Relaxed structures from a DFT study of Mo(CO)6 adsorbed on Ge(100)-(2×1), with one H on each dimer atom

They can include metastable forms and reference structures, such as a clean host or a free molecule. Learned potentials proposed many of the starting structures, and made any amorphous part.

A slab (C6Ge56H24MoO6), relaxed in r2SCAN+rVV10 with the first 32 atoms held:
93
Lattice="11.3135 0 0 0 11.3135 0 0 0 32" pbc="T T F"
H 3.677 0.849 5.007
H 9.331 0.846 5
H 4.808 1.98 5.007
H 10.467 1.982 5
H 0.846 3.674 5
H 6.505 3.677 5.007
H 1.982 4.811 5
H 7.637 4.808 5.007
H 3.674 6.503 5
H 9.334 6.505 5.007
H 4.811 7.639 5
H 10.465 7.637 5.007
H 0.849 9.334 5.007
H 6.503 9.331 5
H 1.98 10.465 5.007
H 7.639 10.467 5
Ge 2.828 0 5.937
Ge 8.485 0 5.937
Ge 0 2.828 5.937
Ge 5.657 2.828 5.937
Ge 2.828 5.657 5.937
Ge 8.485 5.657 5.937
Ge 0 8.485 5.937
Ge 5.657 8.485 5.937
Ge 1.414 1.414 7.352
Ge 7.071 1.414 7.352
Ge 4.243 4.243 7.352
Ge 9.899 4.243 7.352
Ge 1.414 7.071 7.352
Ge 7.071 7.071 7.352
Ge 4.243 9.899 7.352
Ge 9.899 9.899 7.352
Ge 11.292 0.021 8.758
Ge 8.507 2.807 8.758
Ge 2.806 2.851 8.757
Ge 0.022 5.635 8.758
Ge 5.635 5.679 8.759
Ge 2.851 8.463 8.758
Ge 8.462 8.507 8.758
Ge 5.679 11.291 8.758
Ge 4.242 1.414 10.082
Ge 7.07 4.243 10.084
Ge 9.899 7.071 10.082
Ge 1.415 9.899 10.084
Ge 9.899 1.414 10.254
Ge 1.415 4.243 10.253
Ge 4.243 7.071 10.255
Ge 7.07 9.899 10.254
Ge 2.83 0 11.444
Ge 5.655 2.828 11.444
Ge 8.485 5.658 11.445
Ge 0 8.483 11.444
Ge 8.484 -0.001 11.712
Ge 0.001 2.829 11.712
Ge 2.828 5.657 11.714
Ge 5.657 8.485 11.716
Ge 1.498 1.333 13
Ge 6.987 1.496 12.999
Ge 4.321 4.158 13.003
Ge 9.819 4.326 13
Ge 7.157 6.993 13.005
Ge 1.33 7.149 13.002
Ge 9.981 9.816 13
Ge 4.165 9.985 13.004
Ge 6.196 5.117 14.244
Ge 2.29 9.024 14.242
Ge 5.125 0.537 14.262
Ge 3.359 2.295 14.262
Ge 7.959 3.354 14.257
Ge 10.781 6.187 14.262
Ge 9.022 7.953 14.262
Ge 0.527 10.787 14.257
H 5.5 0.18 15.709
H 2.984 2.655 15.708
H 8.329 2.985 15.704
H 5.818 5.489 15.689
H 11.142 5.812 15.708
H 8.664 8.329 15.71
H 2.663 8.646 15.686
H 0.158 11.156 15.704
O 5.784 8.615 15.987
O 2.704 5.528 16.157
C 5.265 8.103 16.867
C 3.264 6.095 16.977
Mo 4.3 7.146 18.405
C 2.843 8.597 18.44
O 6.573 4.9 18.519
C 5.762 5.7 18.459
O 2.037 9.403 18.491
C 5.365 8.232 19.788
C 3.301 6.148 19.899
O 5.958 8.839 20.55
O 2.742 5.587 20.721

A slab (C6Ge56H24MoO6), relaxed in r2SCAN+rVV10 with the first 32 atoms held:
93
Lattice="11.3135 0 0 0 11.3135 0 0 0 32" pbc="T T F"
H 3.677 0.849 5.007
H 9.331 0.846 5
H 4.808 1.98 5.007
H 10.467 1.982 5
H 0.846 3.674 5
H 6.505 3.677 5.007
H 1.982 4.811 5
H 7.637 4.808 5.007
H 3.674 6.503 5
H 9.334 6.505 5.007
H 4.811 7.639 5
H 10.465 7.637 5.007
H 0.849 9.334 5.007
H 6.503 9.331 5
H 1.98 10.465 5.007
H 7.639 10.467 5
Ge 2.828 0 5.937
Ge 8.485 0 5.937
Ge 0 2.828 5.937
Ge 5.657 2.828 5.937
Ge 2.828 5.657 5.937
Ge 8.485 5.657 5.937
Ge 0 8.485 5.937
Ge 5.657 8.485 5.937
Ge 1.414 1.414 7.352
Ge 7.071 1.414 7.352
Ge 4.243 4.243 7.352
Ge 9.899 4.243 7.352
Ge 1.414 7.071 7.352
Ge 7.071 7.071 7.352
Ge 4.243 9.899 7.352
Ge 9.899 9.899 7.352
Ge 11.292 0.022 8.758
Ge 8.508 2.807 8.758
Ge 2.806 2.851 8.757
Ge 0.022 5.634 8.758
Ge 5.634 5.679 8.758
Ge 2.85 8.462 8.758
Ge 8.463 8.508 8.757
Ge 5.68 11.291 8.757
Ge 4.243 1.414 10.081
Ge 7.07 4.243 10.083
Ge 9.899 7.072 10.081
Ge 1.414 9.898 10.083
Ge 9.904 1.419 10.254
Ge 1.413 4.241 10.254
Ge 4.24 7.069 10.255
Ge 7.071 9.898 10.253
Ge 5.656 2.827 11.443
Ge 8.484 5.66 11.442
Ge 0 8.484 11.445
Ge 2.831 11.311 11.442
Ge 8.489 0.002 11.707
Ge 0.003 2.83 11.721
Ge 2.825 5.654 11.716
Ge 5.655 8.483 11.711
Ge 1.506 1.331 13.002
Ge 6.99 1.492 12.995
Ge 4.326 4.157 13.003
Ge 9.816 4.334 13.001
Ge 7.152 6.991 13
Ge 1.329 7.152 13.006
Ge 9.979 9.819 12.999
Ge 4.162 9.979 13
Ge 7.947 3.364 14.243
Ge 5.136 0.523 14.259
Ge 3.375 2.286 14.262
Ge 6.185 5.129 14.261
Ge 10.77 6.2 14.264
Ge 9.009 7.964 14.261
Ge 2.3 9.014 14.261
Ge 0.536 10.777 14.251
O 0.165 2.973 15.561
H 5.513 0.145 15.701
H 3.021 2.654 15.713
H 8.323 2.981 15.685
H 5.814 5.498 15.707
H 11.137 5.842 15.715
H 8.632 8.341 15.703
H 2.671 8.642 15.707
H 0.155 11.15 15.695
C 11.116 2.657 16.599
O 8.449 0.053 17.032
C 9.152 0.787 17.551
C 9.045 3.61 18.349
O 8.283 4.457 18.285
Mo 10.449 2.11 18.449
C 0.574 0.643 18.53
O 1.385 11.155 18.568
C 0.461 3.425 19.305
O 1.205 4.154 19.769
C 9.755 1.576 20.315
O 9.371 1.294 21.352

A slab (C6Ge56H24MoO6), relaxed in r2SCAN+rVV10 with the first 32 atoms held:
93
Lattice="11.3135 0 0 0 11.3135 0 0 0 32" pbc="T T F"
H 3.677 0.849 5.007
H 9.331 0.846 5
H 4.808 1.98 5.007
H 10.467 1.982 5
H 0.846 3.674 5
H 6.505 3.677 5.007
H 1.982 4.811 5
H 7.637 4.808 5.007
H 3.674 6.503 5
H 9.334 6.505 5.007
H 4.811 7.639 5
H 10.465 7.637 5.007
H 0.849 9.334 5.007
H 6.503 9.331 5
H 1.98 10.465 5.007
H 7.639 10.467 5
Ge 2.828 0 5.937
Ge 8.485 0 5.937
Ge 0 2.828 5.937
Ge 5.657 2.828 5.937
Ge 2.828 5.657 5.937
Ge 8.485 5.657 5.937
Ge 0 8.485 5.937
Ge 5.657 8.485 5.937
Ge 1.414 1.414 7.352
Ge 7.071 1.414 7.352
Ge 4.243 4.243 7.352
Ge 9.899 4.243 7.352
Ge 1.414 7.071 7.352
Ge 7.071 7.071 7.352
Ge 4.243 9.899 7.352
Ge 9.899 9.899 7.352
Ge 11.291 0.022 8.757
Ge 8.508 2.806 8.757
Ge 2.806 2.851 8.758
Ge 0.022 5.634 8.758
Ge 5.634 5.679 8.757
Ge 2.851 8.463 8.757
Ge 8.463 8.507 8.759
Ge 5.678 11.292 8.759
Ge 4.242 1.415 10.084
Ge 7.071 4.242 10.081
Ge 9.9 7.07 10.085
Ge 1.414 9.899 10.081
Ge 9.9 1.415 10.253
Ge 1.414 4.242 10.255
Ge 4.242 7.07 10.253
Ge 7.071 9.899 10.254
Ge 2.826 -0.001 11.444
Ge 5.657 2.83 11.444
Ge 8.485 5.655 11.444
Ge 0.002 8.486 11.444
Ge 8.486 0.001 11.712
Ge 0 2.828 11.715
Ge 2.829 5.657 11.715
Ge 5.656 8.484 11.712
Ge 1.492 1.329 13.003
Ge 6.99 1.498 13
Ge 4.328 4.165 13.003
Ge 9.814 4.321 13.003
Ge 7.152 6.987 13
Ge 1.336 7.156 13.002
Ge 9.983 9.819 13
Ge 4.159 9.98 13
Ge 3.368 2.289 14.242
Ge 10.774 6.196 14.241
Ge 5.13 0.526 14.257
Ge 7.95 3.36 14.262
Ge 6.191 5.126 14.262
Ge 9.011 7.959 14.257
Ge 2.297 9.019 14.262
Ge 0.532 10.778 14.262
H 5.499 0.158 15.704
H 2.993 2.665 15.685
H 8.309 2.986 15.71
H 5.832 5.5 15.709
H 11.15 5.821 15.685
H 8.643 8.327 15.704
H 2.672 8.66 15.709
H 0.158 11.137 15.71
O 11.187 2.702 16.025
O 2.953 5.782 16.067
C 0.404 3.235 16.886
C 2.409 5.239 16.913
C 2.847 2.772 18.43
Mo 1.395 4.228 18.384
C 11.252 5.68 18.426
O 3.651 1.964 18.485
O 10.444 6.483 18.479
C 0.346 3.18 19.809
C 2.423 5.258 19.837
O 11.073 2.594 20.593
O 2.998 5.836 20.635

A slab (C6Ge56H24MoO6), relaxed in r2SCAN+rVV10 with the first 32 atoms held:
93
Lattice="11.3135 0 0 0 11.3135 0 0 0 32" pbc="T T F"
H 3.677 0.849 5.007
H 9.331 0.846 5
H 4.808 1.98 5.007
H 10.467 1.982 5
H 0.846 3.674 5
H 6.505 3.677 5.007
H 1.982 4.811 5
H 7.637 4.808 5.007
H 3.674 6.503 5
H 9.334 6.505 5.007
H 4.811 7.639 5
H 10.465 7.637 5.007
H 0.849 9.334 5.007
H 6.503 9.331 5
H 1.98 10.465 5.007
H 7.639 10.467 5
Ge 2.828 0 5.937
Ge 8.485 0 5.937
Ge 0 2.828 5.937
Ge 5.657 2.828 5.937
Ge 2.828 5.657 5.937
Ge 8.485 5.657 5.937
Ge 0 8.485 5.937
Ge 5.657 8.485 5.937
Ge 1.414 1.414 7.352
Ge 7.071 1.414 7.352
Ge 4.243 4.243 7.352
Ge 9.899 4.243 7.352
Ge 1.414 7.071 7.352
Ge 7.071 7.071 7.352
Ge 4.243 9.899 7.352
Ge 9.899 9.899 7.352
Ge 11.291 0.023 8.758
Ge 8.508 2.807 8.758
Ge 2.805 2.85 8.757
Ge 0.021 5.634 8.759
Ge 5.635 5.679 8.758
Ge 2.851 8.462 8.757
Ge 8.463 8.506 8.758
Ge 5.68 11.29 8.757
Ge 4.241 1.412 10.08
Ge 7.072 4.244 10.084
Ge 9.898 7.07 10.085
Ge 1.416 9.9 10.08
Ge 9.903 1.418 10.255
Ge 1.41 4.239 10.255
Ge 4.243 7.07 10.254
Ge 7.072 9.899 10.254
Ge 5.655 2.827 11.438
Ge 0.001 8.487 11.439
Ge 2.83 11.312 11.444
Ge 8.484 5.658 11.451
Ge 8.489 0.002 11.709
Ge 0.001 2.827 11.726
Ge 2.827 5.653 11.709
Ge 5.657 8.484 11.714
Ge 1.503 1.326 13.007
Ge 6.987 1.495 12.993
Ge 4.323 4.157 12.996
Ge 9.814 4.328 13.014
Ge 7.151 6.99 13.008
Ge 1.334 7.155 12.994
Ge 9.985 9.819 12.997
Ge 4.162 9.98 13.001
Ge 5.132 0.528 14.258
Ge 3.369 2.292 14.261
Ge 7.936 3.362 14.254
Ge 6.175 5.129 14.262
Ge 10.779 6.206 14.255
Ge 9.013 7.967 14.262
Ge 2.301 9.01 14.259
Ge 0.536 10.774 14.261
H 5.516 0.153 15.7
H 3.011 2.671 15.709
O 0.061 2.783 15.658
H 8.293 2.968 15.7
H 5.783 5.495 15.702
H 11.172 5.85 15.701
H 8.646 8.358 15.702
H 2.676 8.627 15.701
H 0.158 11.133 15.709
C 11.047 3.101 16.707
O 8.389 5.732 17.249
C 9.123 4.998 17.725
O 8.211 1.396 18.516
C 9.008 2.212 18.544
Mo 10.448 3.679 18.573
C 0.58 5.143 18.569
O 1.383 5.953 18.555
C 0.47 2.358 19.41
O 1.212 1.624 19.87
C 9.836 4.264 20.451
O 9.497 4.587 21.491
